Relaxed structures: In0.125Ga0.875Sb/AlAs0.5Sb0.5 on In0.6875Ga0.3125As(001)

Each layer is strained to the substrate's lattice, and an alloy is one quasirandom cell.

Bulk In0.125Ga0.875Sb, strained in its (001) plane (14 Ga, 2 In and 16 Sb atoms), relaxed in r2SCAN+rVV10:
32
Lattice="8.4146 0 0 0 8.4146 0 0 0 12.7067" pbc="T T T"
Ga 0.025 4.225 0.758
Ga 4.186 4.221 0.769
In 0.023 8.407 0.773
Ga 4.179 8.4 0.778
Sb 6.317 4.289 2.287
Sb 2.103 4.207 2.382
Sb 6.223 8.326 2.383
Sb 2.185 0.006 2.478
Ga 2.119 2.128 4.006
In 6.302 2.127 3.992
Ga 2.116 6.29 3.996
Ga 6.299 6.282 3.988
Sb 0.083 2.106 5.649
Sb 4.21 6.292 5.576
Sb 8.413 6.307 5.559
Sb 4.128 2.115 5.666
Ga 0.014 4.229 7.176
Ga 4.195 4.227 7.172
Ga 0.014 8.392 7.172
Ga 4.194 8.39 7.169
Sb 2.12 4.223 8.737
Sb 6.296 4.209 8.717
Sb 6.309 8.412 8.735
Sb 2.106 8.4 8.754
Ga 2.125 2.116 10.297
Ga 6.289 2.116 10.3
Ga 2.123 6.3 10.3
Ga 6.286 6.299 10.301
Sb 0.002 2.188 11.824
Sb 0.01 6.234 11.805
Sb 4.204 2.101 11.914
Sb 4.189 6.313 11.895

Bulk AlAs0.5Sb0.5, strained in its (001) plane (AlAs0.5Sb0.5), relaxed in r2SCAN+rVV10:
{"group": "C2", "cell": {"a": 11.9, "b": 11.9, "c": 11.736, "beta": 90.0}, "sites": [["Al", "2a", 0, 0.2483, 0], ["Al", "2a", 0, 0.7645, 0], ["Al", "2b", 0, 0.2365, 0.5], ["Al", "2b", 0, 0.7498, 0.5], ["Al", "4c", 0.0055, 0.0069, 0.76], ["Al", "4c", 0.0078, 0.4919, 0.7604], ["Al", "4c", 0.236, 0.2499, 0.7509], ["Al", "4c", 0.2419, 0.0072, 0.5102], ["Al", "4c", 0.2433, 0.994, 0.0082], ["Al", "4c", 0.2493, 0.2504, 0.2306], ["As", "4c", 0.1195, 0.1253, 0.6308], ["As", "4c", 0.1212, 0.1248, 0.1197], ["As", "4c", 0.1251, 0.8799, 0.8797], ["As", "4c", 0.1257, 0.3701, 0.8814], ["Sb", "4c", 0.1251, 0.3712, 0.3706], ["Sb", "4c", 0.1256, 0.8789, 0.37], ["Sb", "4c", 0.1282, 0.6252, 0.1206], ["Sb", "4c", 0.13, 0.6247, 0.6301]]}

A superlattice of the two layers (24 Al, 14 As, 20 Ga, 4 In and 34 Sb atoms), relaxed in r2SCAN:
96
Lattice="8.4146 0 0 0 8.4146 0 0 0 36.6821" pbc="T T T"
Ga 0.026 4.22 0.677
In 8.412 8.41 0.716
Ga 4.201 0.072 0.796
Ga 4.181 4.132 0.755
Sb 6.33 4.272 2.248
Sb 2.164 0.024 2.443
Sb 2.085 4.19 2.351
Sb 6.24 8.345 2.392
Ga 2.096 2.128 4
In 6.327 2.144 3.996
Ga 2.115 6.293 3.952
Ga 6.298 6.269 3.955
Sb 0 6.303 5.534
Sb 4.206 6.291 5.55
Sb 4.127 2.119 5.644
Sb 0.087 2.109 5.67
Ga 0.016 4.239 7.178
Ga 4.192 4.23 7.162
Ga 0.014 8.381 7.168
Ga 4.194 8.39 7.155
Sb 2.121 4.226 8.738
Sb 6.294 4.214 8.721
Sb 6.307 8.41 8.734
Sb 2.108 8.397 8.753
Ga 2.124 2.118 10.301
Ga 6.291 2.115 10.308
Ga 2.121 6.299 10.308
Ga 6.288 6.302 10.313
Sb 0.006 2.192 11.841
Sb 0.014 6.238 11.826
Sb 4.201 2.104 11.926
Sb 4.187 6.31 11.903
Ga 0.025 4.228 13.496
Ga 4.19 4.225 13.497
In 0.044 8.413 13.508
Ga 4.167 8.396 13.491
Sb 6.313 4.293 15.032
Sb 2.113 4.212 15.123
Sb 6.217 8.322 15.079
Sb 2.201 0.002 15.23
In 6.279 2.103 16.707
Ga 6.295 6.309 16.717
Ga 2.148 2.137 16.754
Ga 2.124 6.284 16.762
Sb 0.073 2.084 18.344
Sb 4.23 6.302 18.343
Sb 8.397 6.323 18.3
Sb 4.146 2.108 18.445
Al 0.012 -0.001 19.947
Al 8.331 4.2 19.88
Al 4.307 4.231 19.966
Al 4.198 8.387 19.991
As 6.331 0.006 21.322
Sb 2.082 4.218 21.409
As 6.347 4.19 21.363
As 2.084 8.41 21.359
Al 6.327 2.081 22.739
Al 6.397 6.321 22.685
Al 2.096 1.982 22.848
Al 1.999 6.44 22.833
As 4.247 2.048 24.154
As 8.381 2.062 24.163
Sb 4.243 6.339 24.237
As 8.359 6.353 24.194
Al 8.4 4.198 25.484
Al 8.308 0.014 25.596
Al 4.213 4.056 25.601
Al 4.33 0.127 25.715
Sb 2.071 0.04 27.13
As 6.361 0.055 27.119
Sb 2.06 4.156 27.13
Sb 6.347 4.172 27.142
Al 6.321 6.448 28.536
Al 6.427 1.985 28.661
Al 2.101 6.31 28.662
Al 1.965 2.092 28.786
Sb 4.24 2.055 30.172
As 8.356 2.052 30.207
Sb 8.371 6.343 30.2
Sb 4.256 6.367 30.185
Al 8.283 4.083 31.615
Al 8.396 0.107 31.745
Al 4.357 4.201 31.682
Al 4.212 0.015 31.849
Sb 2.098 4.17 33.059
As 6.335 4.166 33.148
As 6.341 0.036 33.184
As 2.062 0.058 33.153
Al 6.405 6.297 34.471
Al 1.986 6.393 34.484
Al 2.116 2.045 34.643
Al 6.302 2.112 34.593
As 8.406 2.188 35.929
As 8.412 6.236 35.897
As 4.217 2.085 36.017
Sb 4.187 6.326 35.954
